Relaxed structures: Fm-3m HfN(100) on Fd-3m NdMg2(100)

4 cells of HfN(100) on 1 of NdMg2(100), with [01-1] along [011]; the film is strained by −4.2% and −4.2% in the plane and +1.4% along its normal. The learned potential PET-MAD placed the film on the substrate, for up to three pairs of terminations. DFT then relaxed up to 6 Å on each side of the interface, with the rest of the substrate held and the rest of the film rigid, and the same atoms of each slab alone.

The interface (24 Hf, 12 Mg, 24 N and 6 Nd atoms), relaxed in r2SCAN+rVV10:
66
Lattice="6.1185 0 0 0 6.1185 0 0 0 38.4" pbc="T T F"
Nd 0.006 6.113 6.601
Mg 1.542 3.056 7.37
Mg 4.567 3.055 7.373
Nd 3.058 6.112 8.444
Mg 0.001 1.525 9.585
Mg 0.004 4.592 9.587
Nd 3.056 3.062 10.672
Mg 1.53 0 11.77
Mg 4.589 0 11.77
Nd 0 3.059 12.851
Mg 3.061 1.541 13.944
Mg 3.061 4.59 13.944
Nd 0.003 0.009 14.865
Mg 1.573 3.071 16.107
Mg 4.555 3.071 16.106
Nd 3.066 0.011 17.241
Mg 0.007 1.455 17.943
Mg 0.007 4.696 17.942
Hf 1.56 3.079 20.069
Hf 4.575 3.079 20.07
Hf 1.538 0.019 20.235
Hf 4.597 0.019 20.235
N 3.068 1.548 20.223
N 3.068 4.61 20.22
N 0.008 1.556 20.26
N 0.009 4.601 20.261
N 1.538 0.02 22.431
N 4.597 0.02 22.431
N 1.539 3.079 22.375
N 4.596 3.079 22.375
Hf 0.008 1.56 22.539
Hf 0.009 4.598 22.54
Hf 3.068 1.559 22.559
Hf 3.068 4.599 22.559
Hf 1.539 0.02 24.747
Hf 4.597 0.02 24.747
Hf 1.538 3.079 24.752
Hf 4.598 3.079 24.752
N 0.009 1.55 24.881
N 3.068 1.549 24.887
N 0.009 4.609 24.881
N 3.068 4.61 24.887
N 1.538 0.021 27.111
N 4.598 0.021 27.111
Hf 0.009 1.55 27.111
Hf 3.068 1.55 27.111
N 1.538 3.08 27.111
N 4.598 3.08 27.111
Hf 0.009 4.609 27.111
Hf 3.068 4.609 27.111
Hf 1.54 0.02 29.399
Hf 4.599 0.02 29.399
N 0.012 1.55 29.401
N 3.071 1.55 29.401
Hf 1.54 3.079 29.399
Hf 4.599 3.079 29.399
N 0.012 4.609 29.401
N 3.071 4.609 29.401
Hf 0.014 1.55 31.584
Hf 3.073 1.55 31.584
Hf 0.014 4.61 31.584
Hf 3.073 4.61 31.584
N 1.544 0.021 31.834
N 4.603 0.021 31.834
N 1.544 3.08 31.834
N 4.603 3.08 31.834

The slab of Fd-3m NdMg2(100) alone (12 Mg and 6 Nd atoms), relaxed in r2SCAN+rVV10:
18
Lattice="6.1185 0 0 0 6.1185 0 0 0 25.6" pbc="T T F"
Nd 0.006 6.113 6.994
Mg 1.542 3.056 7.763
Mg 4.567 3.055 7.766
Nd 3.058 6.112 8.837
Mg 0.001 1.525 9.978
Mg 0.004 4.592 9.98
Nd 3.056 3.062 11.065
Mg 1.53 0 12.163
Mg 4.589 0 12.163
Nd 0 3.059 13.244
Mg 3.06 1.527 14.331
Mg 3.06 4.593 14.332
Nd 0 0 15.503
Mg 1.547 3.059 16.493
Mg 4.574 3.059 16.494
Nd 3.06 6.117 17.453
Mg 0.003 1.502 18.563
Mg 0.003 4.616 18.564

The strained slab of Fm-3m HfN(100) alone (24 Hf and 24 N atoms), relaxed in r2SCAN+rVV10:
48
Lattice="6.1185 0 0 0 6.1185 0 0 0 25.6" pbc="T T F"
N 0.009 1.554 6.972
N 3.068 1.554 6.972
N 0.009 4.613 6.972
N 3.068 4.613 6.972
Hf 1.539 0.024 7.17
Hf 4.598 0.024 7.17
Hf 1.539 3.084 7.17
Hf 4.598 3.084 7.17
N 1.539 0.025 9.34
N 4.598 0.025 9.34
N 1.538 3.084 9.34
N 4.598 3.084 9.34
Hf 0.009 1.554 9.387
Hf 3.068 1.554 9.387
Hf 0.009 4.614 9.387
Hf 3.068 4.614 9.386
Hf 1.539 0.025 11.621
Hf 4.598 0.025 11.621
Hf 1.538 3.084 11.621
Hf 4.598 3.084 11.621
N 0.009 1.555 11.686
N 3.068 1.555 11.686
N 0.009 4.614 11.686
N 3.068 4.614 11.686
N 1.539 0.025 13.941
N 4.598 0.025 13.941
Hf 0.009 1.554 13.941
Hf 3.068 1.554 13.941
N 1.539 3.084 13.941
N 4.598 3.084 13.941
Hf 0.009 4.614 13.941
Hf 3.068 4.614 13.941
Hf 1.54 0.024 16.229
Hf 4.599 0.024 16.229
N 0.012 1.554 16.23
N 3.071 1.554 16.23
Hf 1.54 3.083 16.229
Hf 4.599 3.083 16.229
N 0.012 4.613 16.23
N 3.071 4.613 16.23
Hf 0.014 1.555 18.413
Hf 3.073 1.555 18.413
Hf 0.014 4.614 18.413
Hf 3.073 4.614 18.413
N 1.544 0.025 18.664
N 4.604 0.025 18.664
N 1.544 3.084 18.664
N 4.604 3.084 18.664

The interface (24 Hf, 12 Mg, 24 N and 6 Nd atoms), relaxed in r2SCAN+rVV10:
66
Lattice="6.1185 0 0 0 6.1185 0 0 0 40.32" pbc="T T F"
Mg 1.532 3.057 7.441
Mg 4.578 3.06 7.44
Nd 3.049 6.113 8.479
Mg 6.113 1.512 9.521
Mg 6.116 4.606 9.522
Nd 3.053 3.063 10.493
Mg 1.532 0.002 11.694
Mg 4.586 6.116 11.7
Nd 0 3.059 12.802
Mg 3.059 1.53 13.884
Mg 3.059 4.589 13.884
Nd 0 0.021 14.962
Mg 1.472 3.07 15.929
Mg 4.646 3.07 15.928
Nd 3.058 6.07 17.608
Mg 0 1.482 18.287
Mg 0 4.594 18.303
Nd 3.059 2.984 18.7
Hf 1.525 1.428 21.268
Hf 4.591 1.428 21.267
N 3.058 2.967 21.336
Hf 1.524 4.504 21.273
Hf 4.592 4.504 21.273
N 6.117 6.025 21.39
N 6.117 2.965 21.541
N 3.058 6.027 21.509
N 1.53 1.44 23.552
N 4.586 1.44 23.552
N 1.53 4.495 23.553
N 4.586 4.495 23.553
Hf 3.058 2.967 23.656
Hf 6.117 2.967 23.714
Hf 3.058 6.027 23.724
Hf 6.117 6.027 23.709
Hf 1.528 1.436 25.908
Hf 4.588 1.436 25.908
Hf 1.528 4.502 25.908
Hf 4.588 4.502 25.908
N 3.058 2.969 26.038
N 6.117 2.969 26.063
N 3.058 6.029 26.06
N 6.117 6.028 26.066
N 1.529 1.44 28.279
N 4.588 1.44 28.279
Hf 3.058 2.97 28.279
Hf 6.117 2.97 28.279
N 1.529 4.5 28.279
N 4.588 4.5 28.279
Hf 3.058 6.029 28.279
Hf 6.117 6.029 28.279
Hf 1.53 1.439 30.566
Hf 4.589 1.439 30.566
N 0.002 2.969 30.568
N 3.061 2.969 30.568
Hf 1.53 4.499 30.566
Hf 4.589 4.499 30.566
N 0.002 6.029 30.568
N 3.061 6.029 30.568
Hf 0.004 2.97 32.751
Hf 3.063 2.97 32.751
Hf 0.004 6.029 32.751
Hf 3.063 6.029 32.751
N 1.534 1.441 33.002
N 4.593 1.441 33.002
N 1.534 4.5 33.002
N 4.593 4.5 33.002

The slab of Fd-3m NdMg2(100) alone (12 Mg and 6 Nd atoms), relaxed in r2SCAN+rVV10:
18
Lattice="6.1185 0 0 0 6.1185 0 0 0 25.6" pbc="T T F"
Mg 1.532 3.057 6.992
Mg 4.578 3.06 6.991
Nd 3.049 6.113 8.03
Mg 6.113 1.512 9.072
Mg 6.116 4.606 9.073
Nd 3.053 3.063 10.044
Mg 1.532 0.002 11.245
Mg 4.586 6.116 11.251
Nd 0 3.059 12.353
Mg 3.059 1.53 13.435
Mg 3.059 4.589 13.435
Nd 0 0 14.524
Mg 1.537 3.059 15.611
Mg 4.582 3.059 15.611
Nd 3.059 6.117 16.681
Mg 0.001 1.49 17.813
Mg 0.001 4.627 17.814
Nd 3.06 3.058 18.544

The interface (24 Hf, 12 Mg, 24 N and 6 Nd atoms), relaxed in r2SCAN+rVV10:
66
Lattice="6.1185 0 0 0 6.1185 0 0 0 40.32" pbc="T T F"
Mg 1.835 3.052 7.12
Nd 3.087 6.111 8.13
Mg 0.002 1.533 9.058
Mg 0.003 4.58 9.058
Nd 3.023 3.06 10.142
Mg 1.531 0 11.267
Mg 4.593 6.117 11.266
Nd 6.115 3.058 12.385
Mg 3.059 1.53 13.45
Mg 3.059 4.589 13.45
Nd 0.003 6.117 14.684
Mg 1.47 3.058 15.66
Mg 4.609 3.058 15.67
Nd 3.099 6.116 16.387
Mg 6.022 1.481 18.128
Mg 6.019 4.606 18.138
Nd 2.89 3.023 18.739
Mg 2.686 6.08 19.395
Hf 1.201 1.508 21.498
Hf 4.293 1.5 21.507
N 2.749 3.021 21.526
Hf 1.201 4.534 21.497
Hf 4.293 4.542 21.505
N 5.807 6.08 21.612
N 5.808 3.021 21.733
N 2.744 6.081 21.652
N 4.275 1.492 23.745
N 4.275 4.55 23.745
N 1.221 1.492 23.753
N 1.221 4.55 23.754
Hf 2.749 3.021 23.858
Hf 5.808 3.021 23.934
Hf 2.747 6.08 23.899
Hf 5.809 6.08 23.915
Hf 1.22 1.487 26.106
Hf 4.279 1.489 26.104
Hf 1.22 4.555 26.105
Hf 4.279 4.553 26.104
N 2.748 3.021 26.229
N 2.751 6.08 26.241
N 5.809 3.021 26.265
N 5.809 6.08 26.263
N 1.22 1.491 28.471
N 4.28 1.491 28.471
Hf 2.75 3.021 28.471
Hf 5.809 3.021 28.471
N 1.22 4.551 28.471
N 4.28 4.551 28.471
Hf 2.75 6.08 28.471
Hf 5.809 6.08 28.471
Hf 1.222 1.491 30.758
Hf 4.281 1.491 30.758
N 2.753 3.021 30.76
N 5.812 3.021 30.76
Hf 1.222 4.55 30.758
Hf 4.281 4.55 30.758
N 2.753 6.08 30.76
N 5.812 6.08 30.76
Hf 2.755 3.021 32.943
Hf 5.814 3.021 32.943
Hf 2.755 6.08 32.943
Hf 5.814 6.08 32.943
N 1.226 1.492 33.194
N 4.285 1.492 33.194
N 1.226 4.551 33.194
N 4.285 4.551 33.194

The slab of Fd-3m NdMg2(100) alone (12 Mg and 6 Nd atoms), relaxed in r2SCAN+rVV10:
18
Lattice="6.1185 0 0 0 6.1185 0 0 0 25.92" pbc="T T F"
Mg 1.835 3.052 6.624
Nd 3.087 6.111 7.634
Mg 0.002 1.533 8.562
Mg 0.003 4.58 8.562
Nd 3.023 3.06 9.645
Mg 1.531 0 10.771
Mg 4.593 6.117 10.77
Nd 6.115 3.058 11.889
Mg 3.059 1.53 12.954
Mg 3.059 4.589 12.954
Nd 6.108 0 14.02
Mg 1.521 3.059 15.113
Mg 4.589 3.059 15.118
Nd 3.038 0 16.221
Mg 6.11 1.516 17.354
Mg 6.11 4.602 17.354
Nd 3.056 3.059 18.136
Mg 2.005 0 19.246
